Relaxed structures from a DFT study of the fcc Cu(111) / 2.7 O atoms per nm² / hcp Ru(0001) junction

They can include metastable forms and reference structures, such as a clean host or a free molecule. Learned potentials proposed many of the starting structures, and made any amorphous part.

The stack (Cu63O2Ru60), relaxed in r2SCAN under constraints:
125
Lattice="9.2423 0 0 -4.6212 8.0041 0 0 0 33" pbc="T T F"
Cu 5.332 0.205 6.5
Cu 2.844 0.821 6.5
Cu 0.355 1.437 6.5
Cu 7.109 2.052 6.5
Cu 4.621 2.668 6.5
Cu 2.133 3.284 6.5
Cu -0.355 3.899 6.5
Cu 6.399 4.515 6.5
Cu 3.91 5.131 6.5
Cu 1.422 5.747 6.5
Cu -1.066 6.362 6.5
Cu -3.555 6.978 6.5
Cu 3.199 7.594 6.5
Cu 1.422 0.41 8.544
Cu 8.176 1.026 8.544
Cu 5.688 1.642 8.544
Cu 3.199 2.258 8.544
Cu 0.711 2.873 8.544
Cu -1.777 3.489 8.544
Cu 4.977 4.105 8.544
Cu 2.488 4.72 8.544
Cu 0 5.336 8.544
Cu -2.488 5.952 8.544
Cu 4.266 6.567 8.544
Cu 1.777 7.183 8.544
Cu -0.711 7.799 8.544
Cu 1.738 1.86 10.541
Cu 6.778 0.597 10.58
Cu 4.314 1.241 10.553
Cu -0.746 2.478 10.578
Cu 6.047 3.086 10.585
Cu 3.535 3.659 10.589
Cu 1.038 4.315 10.58
Cu -1.416 4.947 10.583
Cu 5.337 5.527 10.624
Cu 2.842 6.104 10.571
Cu 0.377 6.785 10.582
Cu -2.142 7.382 10.581
Cu 4.62 7.954 10.578
Cu 2.941 0.969 12.459
Cu 0.194 1.415 12.532
Cu 7.06 1.993 12.646
Cu 2.042 3.335 12.621
Cu 6.494 4.515 12.646
Cu -0.993 6.434 12.61
Cu 3.164 7.456 12.594
Cu 5.343 0.246 12.661
Cu 4.64 2.727 12.658
Cu -0.391 3.897 12.674
Cu 3.94 5.05 12.654
Cu 1.412 5.731 12.665
Cu -3.571 6.839 12.769
O 1.529 0.486 13.699
Cu 7.499 0.474 14.732
Cu -1.571 3.036 14.746
Cu 5.351 4.283 14.729
Cu -1.5 5.509 14.741
Cu 2.945 5.786 14.721
Cu 0.704 6.975 14.738
Cu 3.217 0.301 14.769
Cu 5.357 1.702 14.765
Cu 0.788 1.923 14.815
Cu 3.158 3.125 14.751
Cu 0.822 4.39 14.762
O -3.88 7.031 15.716
Ru -0.055 0.42 16.87
Ru 4.6 0.358 16.92
Ru 2.322 1.741 16.928
Ru 6.921 1.717 16.932
Ru -0.033 3.044 16.922
Ru 4.598 3.047 16.934
Ru -2.323 4.342 16.926
Ru 2.31 4.377 16.925
Ru -0.026 5.715 16.926
Ru 4.564 5.656 16.871
Ru -2.277 7.033 16.877
Ru 2.255 7.051 16.913
Ru 3.053 0.362 18.999
Ru 7.693 0.373 19
Ru 0.744 1.698 18.994
Ru 5.373 1.706 19.018
Ru -1.562 3.039 19.04
Ru 3.059 3.04 19.027
Ru 0.749 4.379 19.009
Ru 5.364 4.387 19.007
Ru -1.57 5.717 19.004
Ru 3.068 5.715 18.998
Ru 0.745 7.042 19.032
Ru -3.873 7.045 19.056
Ru -0.02 0.374 21.178
Ru 4.597 0.372 21.167
Ru 2.292 1.708 21.185
Ru 6.913 1.702 21.169
Ru -0.016 3.039 21.167
Ru 4.603 3.043 21.167
Ru -2.329 4.372 21.185
Ru 2.293 4.378 21.166
Ru -0.023 5.708 21.169
Ru 4.6 5.709 21.177
Ru -2.33 7.043 21.178
Ru 2.286 7.043 21.183
Ru 3.056 0.373 23.32
Ru 7.677 0.373 23.32
Ru 0.746 1.707 23.32
Ru 5.367 1.707 23.32
Ru -1.565 3.041 23.32
Ru 3.056 3.041 23.32
Ru 0.746 4.375 23.32
Ru 5.367 4.375 23.32
Ru -1.565 5.709 23.32
Ru 3.056 5.709 23.32
Ru -3.876 7.043 23.32
Ru 0.746 7.043 23.32
Ru -0.025 0.373 25.466
Ru 4.597 0.373 25.466
Ru 2.286 1.707 25.466
Ru 6.907 1.707 25.466
Ru -0.025 3.041 25.466
Ru 4.597 3.041 25.466
Ru -2.335 4.375 25.466
Ru 2.286 4.375 25.466
Ru -0.025 5.709 25.466
Ru 4.597 5.709 25.466
Ru -2.335 7.043 25.466
Ru 2.286 7.043 25.466

The stack (Cu63O2Ru60), relaxed in r2SCAN under constraints:
125
Lattice="9.2423 0 0 -4.6212 8.0041 0 0 0 33" pbc="T T F"
Cu 5.332 0.205 6.5
Cu 2.844 0.821 6.5
Cu 0.355 1.437 6.5
Cu 7.109 2.052 6.5
Cu 4.621 2.668 6.5
Cu 2.133 3.284 6.5
Cu -0.355 3.899 6.5
Cu 6.399 4.515 6.5
Cu 3.91 5.131 6.5
Cu 1.422 5.747 6.5
Cu -1.066 6.362 6.5
Cu -3.555 6.978 6.5
Cu 3.199 7.594 6.5
Cu 1.422 0.41 8.544
Cu 8.176 1.026 8.544
Cu 5.688 1.642 8.544
Cu 3.199 2.258 8.544
Cu 0.711 2.873 8.544
Cu -1.777 3.489 8.544
Cu 4.977 4.105 8.544
Cu 2.488 4.72 8.544
Cu 0 5.336 8.544
Cu -2.488 5.952 8.544
Cu 4.266 6.567 8.544
Cu 1.777 7.183 8.544
Cu -0.711 7.799 8.544
Cu 6.746 0.547 10.544
Cu 6.02 3.069 10.548
Cu 0.011 0.004 10.579
Cu 4.284 1.218 10.584
Cu 1.819 1.877 10.559
Cu -0.703 2.475 10.557
Cu 3.577 3.704 10.579
Cu 1.035 4.322 10.611
Cu -1.443 4.91 10.617
Cu 5.327 5.557 10.594
Cu 2.837 6.132 10.586
Cu 0.318 6.759 10.58
Cu -2.143 7.408 10.588
Cu 0.5 1.494 12.536
Cu 7.027 1.932 12.453
Cu 2.879 0.886 12.644
Cu 2.166 3.422 12.602
Cu 6.309 4.445 12.612
Cu -1.169 6.368 12.643
Cu 3.277 7.546 12.621
Cu 5.317 0.154 12.654
Cu 4.607 2.627 12.663
Cu 3.911 5.15 12.671
Cu 1.379 5.83 12.654
Cu -3.532 6.995 12.68
Cu -0.345 4.045 12.807
O -0.837 2.387 13.742
Cu 2.449 2.397 14.736
Cu 4.621 3.902 14.739
Cu 2.375 5.083 14.72
Cu -2.418 5.371 14.739
Cu -0.033 6.584 14.733
Cu -0.081 0.936 14.816
Cu 4.589 1.162 14.769
Cu 6.717 2.561 14.776
Cu 4.501 6.48 14.764
Cu 2.163 7.735 14.753
Cu -2.344 7.844 14.751
O -0.036 3.841 15.724
Ru 7.625 1.125 16.931
Ru 3.026 1.15 16.936
Ru 0.76 2.446 16.874
Ru 5.345 2.509 16.924
Ru -1.641 3.839 16.881
Ru 3.071 3.82 16.916
Ru 0.763 5.216 16.877
Ru 5.353 5.156 16.928
Ru -1.593 6.529 16.929
Ru 3.016 6.494 16.929
Ru -3.883 7.826 16.926
Ru 0.728 7.823 16.936
Ru -0.039 1.168 18.997
Ru 4.575 1.161 19.022
Ru 2.254 2.494 19.004
Ru 6.894 2.504 19.002
Ru 4.581 3.83 19.036
Ru -2.347 5.154 19.007
Ru 2.258 5.156 19.002
Ru -0.038 6.484 19.011
Ru 4.577 6.491 19.013
Ru -2.354 7.832 19.044
Ru 2.268 7.83 19.029
Ru -0.043 3.825 19.059
Ru 3.035 1.164 21.172
Ru 7.657 1.158 21.189
Ru 0.726 2.492 21.182
Ru 5.352 2.494 21.171
Ru -1.585 3.828 21.181
Ru 3.041 3.827 21.187
Ru 0.727 5.162 21.181
Ru 5.351 5.163 21.173
Ru -1.586 6.499 21.189
Ru 3.035 6.493 21.17
Ru -3.899 7.832 21.171
Ru 0.725 7.828 21.171
Ru -0.039 1.16 23.323
Ru 4.582 1.16 23.323
Ru 2.272 2.494 23.323
Ru 6.893 2.494 23.323
Ru -0.039 3.828 23.323
Ru 4.582 3.828 23.323
Ru -2.35 5.162 23.323
Ru 2.272 5.162 23.323
Ru -0.039 6.496 23.323
Ru 4.582 6.496 23.323
Ru -2.35 7.83 23.323
Ru 2.272 7.83 23.323
Ru 3.042 1.16 25.47
Ru 7.663 1.16 25.47
Ru 0.731 2.494 25.47
Ru 5.352 2.494 25.47
Ru -1.579 3.828 25.47
Ru 3.042 3.828 25.47
Ru 0.731 5.162 25.47
Ru 5.352 5.162 25.47
Ru -1.579 6.496 25.47
Ru 3.042 6.496 25.47
Ru -3.89 7.83 25.47
Ru 0.731 7.83 25.47

The stack (Cu63O2Ru60), relaxed in r2SCAN under constraints:
125
Lattice="9.2423 0 0 -4.6212 8.0041 0 0 0 33" pbc="T T F"
Cu 5.332 0.205 6.5
Cu 2.844 0.821 6.5
Cu 0.355 1.437 6.5
Cu 7.109 2.052 6.5
Cu 4.621 2.668 6.5
Cu 2.133 3.284 6.5
Cu -0.355 3.899 6.5
Cu 6.399 4.515 6.5
Cu 3.91 5.131 6.5
Cu 1.422 5.747 6.5
Cu -1.066 6.362 6.5
Cu -3.555 6.978 6.5
Cu 3.199 7.594 6.5
Cu 1.422 0.41 8.544
Cu 8.176 1.026 8.544
Cu 5.688 1.642 8.544
Cu 3.199 2.258 8.544
Cu 0.711 2.873 8.544
Cu -1.777 3.489 8.544
Cu 4.977 4.105 8.544
Cu 2.488 4.72 8.544
Cu 0 5.336 8.544
Cu -2.488 5.952 8.544
Cu 4.266 6.567 8.544
Cu 1.777 7.183 8.544
Cu -0.711 7.799 8.544
Cu 6.045 3.028 10.542
Cu -0.006 0.023 10.587
Cu 6.752 0.571 10.58
Cu 4.267 1.197 10.579
Cu 1.813 1.864 10.571
Cu -0.671 2.48 10.579
Cu 3.586 3.689 10.585
Cu 1.069 4.319 10.623
Cu -1.423 4.913 10.582
Cu 5.291 5.568 10.557
Cu 2.829 6.152 10.589
Cu 0.325 6.76 10.586
Cu -2.165 7.393 10.58
Cu 7.212 1.919 12.533
Cu 6.209 4.511 12.468
Cu 0.491 1.462 12.607
Cu 4.611 2.562 12.617
Cu 2.179 3.346 12.642
Cu -1.175 6.381 12.602
Cu 5.343 0.181 12.674
Cu 2.857 0.816 12.658
Cu 3.841 5.113 12.665
Cu 1.37 5.833 12.656
Cu -3.596 6.954 12.662
Cu 3.267 7.575 12.66
Cu -0.22 3.954 12.776
O -1.885 3.533 13.684
Cu -0.338 0.745 14.737
Cu 2.062 2.161 14.723
Cu 4.293 3.649 14.746
Cu 2.158 4.919 14.728
Cu -2.548 5.153 14.747
Cu -0.156 6.401 14.738
Cu -2.528 7.64 14.745
Cu 2.023 7.566 14.749
Cu 4.304 0.982 14.769
Cu 6.477 2.157 14.811
Cu 4.371 6.27 14.765
O -0.263 3.602 15.725
Ru 2.796 0.934 16.938
Ru 7.416 0.9 16.929
Ru 0.528 2.213 16.868
Ru 5.106 2.29 16.938
Ru -1.874 3.608 16.88
Ru 2.836 3.597 16.924
Ru 5.126 4.925 16.919
Ru 0.535 4.991 16.872
Ru -1.813 6.313 16.923
Ru 2.799 6.275 16.924
Ru -4.109 7.614 16.93
Ru 0.508 7.611 16.936
Ru -0.266 0.946 18.997
Ru 4.348 0.939 19.027
Ru 2.026 2.275 19.009
Ru 6.667 2.28 19.004
Ru 4.354 3.611 19.032
Ru -2.574 4.936 18.999
Ru 2.031 4.938 19
Ru -0.262 6.266 18.999
Ru 4.352 6.274 19.01
Ru -2.583 7.612 19.042
Ru 2.039 7.605 19.036
Ru -0.272 3.606 19.053
Ru 2.807 0.943 21.17
Ru 7.43 0.937 21.188
Ru 0.498 2.273 21.18
Ru 5.124 2.274 21.17
Ru -1.813 3.608 21.176
Ru 2.813 3.608 21.187
Ru 0.5 4.941 21.179
Ru 5.125 4.942 21.171
Ru -1.812 6.277 21.188
Ru 2.809 6.271 21.168
Ru -4.126 7.611 21.172
Ru 0.497 7.606 21.172
Ru -0.265 0.939 23.323
Ru 4.356 0.939 23.323
Ru 2.045 2.273 23.323
Ru 6.666 2.273 23.323
Ru -0.265 3.607 23.323
Ru 4.356 3.607 23.323
Ru -2.576 4.941 23.323
Ru 2.045 4.941 23.323
Ru -0.265 6.275 23.323
Ru 4.356 6.275 23.323
Ru -2.576 7.609 23.323
Ru 2.045 7.609 23.323
Ru 2.815 0.939 25.469
Ru 7.437 0.939 25.469
Ru 0.505 2.273 25.469
Ru 5.126 2.273 25.469
Ru -1.806 3.607 25.469
Ru 2.815 3.607 25.469
Ru 0.505 4.941 25.469
Ru 5.126 4.941 25.469
Ru -1.806 6.275 25.469
Ru 2.815 6.275 25.469
Ru -4.116 7.609 25.469
Ru 0.505 7.609 25.469

The stack (Cu64O2Ru60), relaxed in r2SCAN under constraints:
126
Lattice="9.2423 0 0 -4.6212 8.0041 0 0 0 33" pbc="T T F"
Cu 5.332 0.205 6.5
Cu 2.844 0.821 6.5
Cu 0.355 1.437 6.5
Cu 7.109 2.052 6.5
Cu 4.621 2.668 6.5
Cu 2.133 3.284 6.5
Cu -0.355 3.899 6.5
Cu 6.399 4.515 6.5
Cu 3.91 5.131 6.5
Cu 1.422 5.747 6.5
Cu -1.066 6.362 6.5
Cu -3.555 6.978 6.5
Cu 3.199 7.594 6.5
Cu 1.422 0.41 8.544
Cu 8.176 1.026 8.544
Cu 5.688 1.642 8.544
Cu 3.199 2.258 8.544
Cu 0.711 2.873 8.544
Cu -1.777 3.489 8.544
Cu 4.977 4.105 8.544
Cu 2.488 4.72 8.544
Cu 0 5.336 8.544
Cu -2.488 5.952 8.544
Cu 4.266 6.567 8.544
Cu 1.777 7.183 8.544
Cu -0.711 7.799 8.544
Cu -0.714 2.462 10.533
Cu 6.742 0.562 10.563
Cu 4.295 1.228 10.604
Cu 1.823 1.854 10.552
Cu 6.015 3.1 10.552
Cu 3.579 3.707 10.583
Cu 1.042 4.314 10.577
Cu -1.457 4.937 10.601
Cu 5.326 5.551 10.605
Cu 2.824 6.117 10.615
Cu 0.334 6.754 10.607
Cu -2.13 7.403 10.603
Cu 4.619 7.96 10.554
Cu 0.42 1.339 12.444
Cu 6.992 2.083 12.44
Cu 2.228 3.404 12.548
Cu -0.462 3.938 12.584
Cu 3.24 7.501 12.613
Cu 5.301 0.144 12.68
Cu 2.917 0.839 12.668
Cu 4.595 2.651 12.702
Cu 6.331 4.47 12.688
Cu 3.937 5.16 12.722
Cu 1.379 5.781 12.703
Cu -1.111 6.343 12.714
Cu -3.476 6.972 12.683
O 0.826 2.751 13.78
O 7.872 1.144 13.88
Cu 4.689 1.234 14.824
Cu 2.589 2.542 14.849
Cu 6.983 2.716 14.842
Cu 4.778 3.943 14.813
Cu 2.518 5.24 14.841
Cu -2.145 5.285 14.836
Cu 4.754 6.488 14.84
Cu 0.14 6.622 14.821
Cu -2.158 7.797 14.824
Cu 2.291 7.786 14.898
Cu 0.283 1.085 14.951
Cu 0.128 4.129 14.953
Ru 1.709 1.231 17.018
Ru 6.304 1.243 17.007
Ru -0.624 2.573 17.017
Ru 4 2.577 17.007
Ru 1.698 3.904 17.026
Ru 6.309 3.909 17.007
Ru 3.998 5.235 17.021
Ru -0.63 5.261 17.028
Ru -2.94 6.57 17.018
Ru 1.684 6.559 17.021
Ru -0.626 7.907 17.015
Ru 3.995 7.896 17.019
Ru 0.146 1.238 19.102
Ru 4.773 1.238 19.103
Ru 2.462 2.572 19.112
Ru 7.082 2.572 19.098
Ru 0.144 3.901 19.104
Ru 4.768 3.906 19.112
Ru -2.171 5.244 19.114
Ru 2.455 5.233 19.114
Ru 0.143 6.579 19.115
Ru 4.763 6.575 19.11
Ru -2.163 7.906 19.113
Ru 2.452 7.908 19.103
Ru 1.686 1.238 21.265
Ru 6.308 1.239 21.265
Ru -0.624 2.571 21.265
Ru 3.999 2.571 21.264
Ru 1.686 3.905 21.267
Ru 6.309 3.904 21.265
Ru -0.623 5.239 21.265
Ru 3.998 5.239 21.265
Ru -2.935 6.574 21.266
Ru 1.688 6.574 21.266
Ru -0.624 7.91 21.265
Ru 3.997 7.909 21.265
Ru 0.141 1.238 23.414
Ru 4.762 1.238 23.414
Ru 2.452 2.572 23.414
Ru 7.073 2.572 23.414
Ru 0.141 3.906 23.414
Ru 4.762 3.906 23.414
Ru -2.17 5.24 23.414
Ru 2.452 5.24 23.414
Ru 0.141 6.574 23.414
Ru 4.762 6.574 23.414
Ru -2.17 7.908 23.414
Ru 2.452 7.908 23.414
Ru 1.681 1.238 25.561
Ru 6.303 1.238 25.561
Ru -0.629 2.572 25.561
Ru 3.992 2.572 25.561
Ru 1.681 3.906 25.561
Ru 6.303 3.906 25.561
Ru -0.629 5.24 25.561
Ru 3.992 5.24 25.561
Ru -2.94 6.574 25.561
Ru 1.681 6.574 25.561
Ru -0.629 7.908 25.561
Ru 3.992 7.908 25.561

The stack (Cu64O2Ru60), relaxed in r2SCAN under constraints:
126
Lattice="9.2423 0 0 -4.6212 8.0041 0 0 0 33" pbc="T T F"
Cu 5.332 0.205 6.5
Cu 2.844 0.821 6.5
Cu 0.355 1.437 6.5
Cu 7.109 2.052 6.5
Cu 4.621 2.668 6.5
Cu 2.133 3.284 6.5
Cu -0.355 3.899 6.5
Cu 6.399 4.515 6.5
Cu 3.91 5.131 6.5
Cu 1.422 5.747 6.5
Cu -1.066 6.362 6.5
Cu -3.555 6.978 6.5
Cu 3.199 7.594 6.5
Cu 1.422 0.41 8.544
Cu 8.176 1.026 8.544
Cu 5.688 1.642 8.544
Cu 3.199 2.258 8.544
Cu 0.711 2.873 8.544
Cu -1.777 3.489 8.544
Cu 4.977 4.105 8.544
Cu 2.488 4.72 8.544
Cu 0 5.336 8.544
Cu -2.488 5.952 8.544
Cu 4.266 6.567 8.544
Cu 1.777 7.183 8.544
Cu -0.711 7.799 8.544
Cu 6.755 0.617 10.586
Cu 4.286 1.212 10.572
Cu 1.77 1.838 10.572
Cu -0.729 2.478 10.575
Cu 6.035 3.081 10.572
Cu 3.536 3.672 10.585
Cu 1.058 4.298 10.598
Cu -1.423 4.929 10.582
Cu 5.314 5.527 10.574
Cu 2.837 6.143 10.587
Cu 0.369 6.764 10.596
Cu -2.127 7.378 10.561
Cu 4.609 7.998 10.57
Cu 2.895 0.821 12.567
Cu 0.292 1.456 12.581
Cu 7.063 2.09 12.626
Cu 4.606 2.627 12.606
Cu 6.399 4.539 12.613
Cu 3.884 5.106 12.634
Cu -1.032 6.382 12.627
Cu -3.566 6.959 12.57
Cu 3.197 7.549 12.623
Cu 5.374 0.182 12.674
Cu 2.099 3.242 12.656
Cu -0.38 3.921 12.658
Cu 1.432 5.714 12.664
Cu 1.511 0.492 14.425
Cu 5.01 3.947 14.545
Cu 7.992 1.022 14.564
Cu -2.374 6.038 14.608
Cu 3.151 2.292 14.744
Cu 0.591 2.898 14.737
Cu -1.793 3.52 14.746
Cu 2.429 4.618 14.709
Cu 1.785 7.061 14.734
Cu -0.716 7.881 14.73
Cu 5.649 1.592 14.774
Cu 0.005 5.367 14.782
O 4.914 5.506 15.739
O 0.162 0.143 15.786
Ru 1.835 0.145 16.998
Ru 6.328 0.174 17.019
Ru -0.593 1.547 17.014
Ru 4.068 1.451 17.011
Ru 1.792 2.837 17.022
Ru 6.376 2.766 17.028
Ru -0.571 4.118 17.023
Ru 4.004 4.097 16.957
Ru -2.811 5.435 17.046
Ru 1.696 5.495 17.01
Ru -0.589 6.78 17.028
Ru 3.969 6.785 17
Ru 0.192 0.126 19.131
Ru 4.818 0.127 19.126
Ru 2.507 1.464 19.104
Ru 7.138 1.469 19.121
Ru 0.205 2.802 19.11
Ru 4.811 2.811 19.089
Ru -2.107 4.131 19.135
Ru 2.513 4.146 19.119
Ru 0.196 5.466 19.144
Ru 4.806 5.477 19.14
Ru -2.119 6.8 19.101
Ru 2.505 6.802 19.101
Ru 1.741 0.135 21.283
Ru 6.357 0.133 21.281
Ru -0.568 1.465 21.272
Ru 4.046 1.469 21.253
Ru 1.745 2.804 21.281
Ru 6.357 2.792 21.277
Ru -0.573 4.13 21.268
Ru 4.049 4.134 21.266
Ru -2.884 5.466 21.291
Ru 1.737 5.47 21.285
Ru -0.579 6.802 21.268
Ru 4.045 6.805 21.283
Ru 0.194 0.132 23.421
Ru 4.815 0.132 23.421
Ru 2.504 1.466 23.421
Ru 7.125 1.466 23.421
Ru 0.194 2.8 23.421
Ru 4.815 2.8 23.421
Ru -2.117 4.134 23.421
Ru 2.504 4.134 23.421
Ru 0.194 5.468 23.421
Ru 4.815 5.468 23.421
Ru -2.117 6.802 23.421
Ru 2.504 6.802 23.421
Ru 1.734 0.132 25.568
Ru 6.355 0.132 25.568
Ru -0.577 1.466 25.568
Ru 4.045 1.466 25.568
Ru 1.734 2.8 25.568
Ru 6.355 2.8 25.568
Ru -0.576 4.134 25.568
Ru 4.045 4.134 25.568
Ru -2.887 5.468 25.568
Ru 1.734 5.468 25.568
Ru -0.577 6.802 25.568
Ru 4.045 6.802 25.568

The stack (Cu65O2Ru60), relaxed in r2SCAN under constraints:
127
Lattice="9.2423 0 0 -4.6212 8.0041 0 0 0 33" pbc="T T F"
Cu 5.332 0.205 6.5
Cu 2.844 0.821 6.5
Cu 0.355 1.437 6.5
Cu 7.109 2.052 6.5
Cu 4.621 2.668 6.5
Cu 2.133 3.284 6.5
Cu -0.355 3.899 6.5
Cu 6.399 4.515 6.5
Cu 3.91 5.131 6.5
Cu 1.422 5.747 6.5
Cu -1.066 6.362 6.5
Cu -3.555 6.978 6.5
Cu 3.199 7.594 6.5
Cu 1.422 0.41 8.544
Cu 8.176 1.026 8.544
Cu 5.688 1.642 8.544
Cu 3.199 2.258 8.544
Cu 0.711 2.873 8.544
Cu -1.777 3.489 8.544
Cu 4.977 4.105 8.544
Cu 2.488 4.72 8.544
Cu 0 5.336 8.544
Cu -2.488 5.952 8.544
Cu 4.266 6.567 8.544
Cu 1.777 7.183 8.544
Cu -0.711 7.799 8.544
Cu 6.733 0.588 10.607
Cu 4.255 1.227 10.619
Cu 1.771 1.858 10.581
Cu -0.732 2.454 10.565
Cu 6.041 3.06 10.592
Cu 3.579 3.691 10.592
Cu 1.072 4.308 10.561
Cu -1.433 4.933 10.558
Cu 5.344 5.539 10.58
Cu 2.868 6.148 10.579
Cu 0.349 6.774 10.574
Cu -2.157 7.422 10.571
Cu 4.595 7.997 10.569
Cu 0.319 1.394 12.57
Cu 7.093 1.987 12.64
Cu 2.188 3.322 12.607
Cu -0.373 3.913 12.559
Cu 6.401 4.486 12.621
Cu 1.474 5.769 12.564
Cu -1.142 6.427 12.56
Cu -3.606 7.018 12.617
Cu 5.291 0.187 12.697
Cu 2.802 0.873 12.687
Cu 4.641 2.652 12.695
Cu 3.977 5.137 12.657
Cu 3.182 7.574 12.688
Cu 0.713 2.745 14.426
Cu 0.054 5.536 14.41
Cu -1.785 3.324 14.601
Cu 2.575 4.846 14.63
Cu -2.671 6 14.557
Cu 1.433 0.417 14.795
Cu 8.244 0.981 14.773
Cu 5.7 1.604 14.825
Cu 3.247 2.303 14.799
Cu 4.989 4.051 14.789
Cu 4.231 6.585 14.832
Cu 1.738 7.266 14.788
Cu -0.799 7.886 14.76
O -1.331 5.11 15.804
O 1.039 3.915 15.935
Ru -2.066 6.63 17.048
Ru 2.587 1.177 17.087
Ru 7.178 1.237 17.091
Ru 0.21 2.454 17.062
Ru 4.86 2.589 17.09
Ru -2.131 3.834 17.13
Ru 2.663 3.884 17.087
Ru 4.839 5.249 17.097
Ru 0.266 5.315 17.135
Ru 2.609 6.573 17.099
Ru -4.383 7.897 17.078
Ru 0.304 7.922 17.085
Ru 1.029 1.239 19.18
Ru 5.644 1.239 19.21
Ru -1.28 2.569 19.17
Ru 3.334 2.563 19.188
Ru 1.027 3.902 19.221
Ru 5.64 3.902 19.21
Ru -1.282 5.241 19.224
Ru 3.338 5.228 19.202
Ru -3.581 6.573 19.163
Ru 1.034 6.582 19.19
Ru -1.279 7.9 19.195
Ru 3.337 7.907 19.198
Ru 7.194 1.242 21.342
Ru 4.879 2.573 21.346
Ru -2.05 6.575 21.347
Ru -4.356 7.907 21.331
Ru 2.572 1.23 21.362
Ru 0.261 2.565 21.361
Ru -2.053 3.904 21.371
Ru 2.57 3.902 21.352
Ru 0.264 5.24 21.361
Ru 4.877 5.246 21.356
Ru 2.574 6.575 21.359
Ru 0.263 7.909 21.36
Ru 1.028 1.238 23.5
Ru 5.649 1.238 23.5
Ru -1.283 2.572 23.5
Ru 3.338 2.572 23.5
Ru 1.028 3.906 23.5
Ru 5.649 3.906 23.5
Ru -1.283 5.24 23.5
Ru 3.338 5.24 23.5
Ru -3.594 6.574 23.5
Ru 1.028 6.574 23.5
Ru -1.283 7.908 23.5
Ru 3.338 7.908 23.5
Ru 2.568 1.238 25.646
Ru 7.189 1.238 25.646
Ru 0.257 2.572 25.646
Ru 4.879 2.572 25.646
Ru -2.053 3.906 25.646
Ru 2.568 3.906 25.646
Ru 0.257 5.24 25.646
Ru 4.879 5.24 25.646
Ru -2.053 6.574 25.646
Ru 2.568 6.574 25.646
Ru -4.364 7.908 25.646
Ru 0.257 7.908 25.646

The stack (Cu63O2Ru60), relaxed in r2SCAN under constraints:
125
Lattice="9.2423 0 0 -4.6212 8.0041 0 0 0 33" pbc="T T F"
Cu 5.332 0.205 6.5
Cu 2.844 0.821 6.5
Cu 0.355 1.437 6.5
Cu 7.109 2.052 6.5
Cu 4.621 2.668 6.5
Cu 2.133 3.284 6.5
Cu -0.355 3.899 6.5
Cu 6.399 4.515 6.5
Cu 3.91 5.131 6.5
Cu 1.422 5.747 6.5
Cu -1.066 6.362 6.5
Cu -3.555 6.978 6.5
Cu 3.199 7.594 6.5
Cu 1.422 0.41 8.544
Cu 8.176 1.026 8.544
Cu 5.688 1.642 8.544
Cu 3.199 2.258 8.544
Cu 0.711 2.873 8.544
Cu -1.777 3.489 8.544
Cu 4.977 4.105 8.544
Cu 2.488 4.72 8.544
Cu 0 5.336 8.544
Cu -2.488 5.952 8.544
Cu 4.266 6.567 8.544
Cu 1.777 7.183 8.544
Cu -0.711 7.799 8.544
Cu 6.743 0.57 10.546
Cu 5.995 3.091 10.54
Cu 0.023 0.01 10.567
Cu 4.276 1.207 10.589
Cu 1.811 1.859 10.577
Cu -0.702 2.484 10.554
Cu 3.558 3.693 10.588
Cu 1.041 4.299 10.614
Cu -1.45 4.914 10.612
Cu 5.318 5.563 10.601
Cu 2.834 6.123 10.577
Cu 0.336 6.74 10.582
Cu -2.129 7.39 10.595
Cu 7.025 2.09 12.423
Cu 0.441 1.555 12.549
Cu 3.262 7.498 12.534
Cu 5.309 0.112 12.628
Cu 2.128 3.369 12.645
Cu 6.309 4.444 12.637
Cu 2.842 0.845 12.67
Cu 4.58 2.581 12.657
Cu -0.398 3.985 12.739
Cu 3.922 5.11 12.67
Cu 1.418 5.763 12.66
Cu -1.127 6.341 12.677
Cu -3.51 6.995 12.672
O 8.038 1.115 13.805
Cu 2.583 2.246 14.74
Cu 2.521 4.993 14.73
Cu 0.196 6.426 14.738
Cu 0.421 0.755 14.835
Cu 4.739 1.039 14.79
Cu 6.887 2.477 14.795
Cu 4.757 3.748 14.754
Cu -2.14 5.103 14.756
Cu 4.759 6.254 14.793
Cu -2.067 7.591 14.756
Cu 2.368 7.602 14.783
O 0.151 3.615 15.674
Ru 1.753 0.954 16.948
Ru 6.339 0.985 16.94
Ru -0.631 2.264 16.89
Ru 4.019 2.337 16.945
Ru 1.752 3.644 16.874
Ru 6.292 3.675 16.939
Ru -0.618 5.02 16.881
Ru -2.907 6.326 16.944
Ru 1.726 6.344 16.929
Ru -0.605 7.645 16.946
Ru 4.005 7.653 16.949
Ru 4.006 4.973 16.952
Ru 0.164 0.991 19.016
Ru 4.791 0.985 19.027
Ru 2.475 2.331 19.018
Ru 7.108 2.321 19.013
Ru -2.129 4.989 19.013
Ru 2.465 4.973 19.02
Ru 0.164 6.307 19.016
Ru 4.785 6.322 19.031
Ru 2.477 7.659 19.047
Ru 0.165 3.646 19.064
Ru 4.782 3.653 19.056
Ru -2.137 7.646 19.05
Ru 1.711 0.98 21.199
Ru 6.332 0.987 21.183
Ru -0.603 2.316 21.191
Ru 4.015 2.316 21.182
Ru 1.708 3.65 21.193
Ru 6.328 3.652 21.199
Ru -0.601 4.984 21.192
Ru 4.015 4.987 21.182
Ru -2.911 6.315 21.183
Ru 1.71 6.321 21.199
Ru -0.598 7.651 21.182
Ru 4.021 7.655 21.183
Ru 0.164 0.983 23.335
Ru 4.785 0.983 23.335
Ru 2.474 2.317 23.335
Ru 7.096 2.317 23.335
Ru 0.164 3.651 23.335
Ru 4.785 3.651 23.335
Ru -2.147 4.985 23.335
Ru 2.474 4.985 23.335
Ru 0.164 6.319 23.335
Ru 4.785 6.319 23.335
Ru -2.147 7.653 23.335
Ru 2.474 7.653 23.335
Ru 1.704 0.983 25.482
Ru 6.325 0.983 25.482
Ru -0.606 2.317 25.482
Ru 4.015 2.317 25.482
Ru 1.704 3.651 25.482
Ru 6.325 3.651 25.482
Ru -0.606 4.985 25.482
Ru 4.015 4.985 25.482
Ru -2.917 6.319 25.482
Ru 1.704 6.319 25.482
Ru -0.606 7.653 25.482
Ru 4.015 7.653 25.482
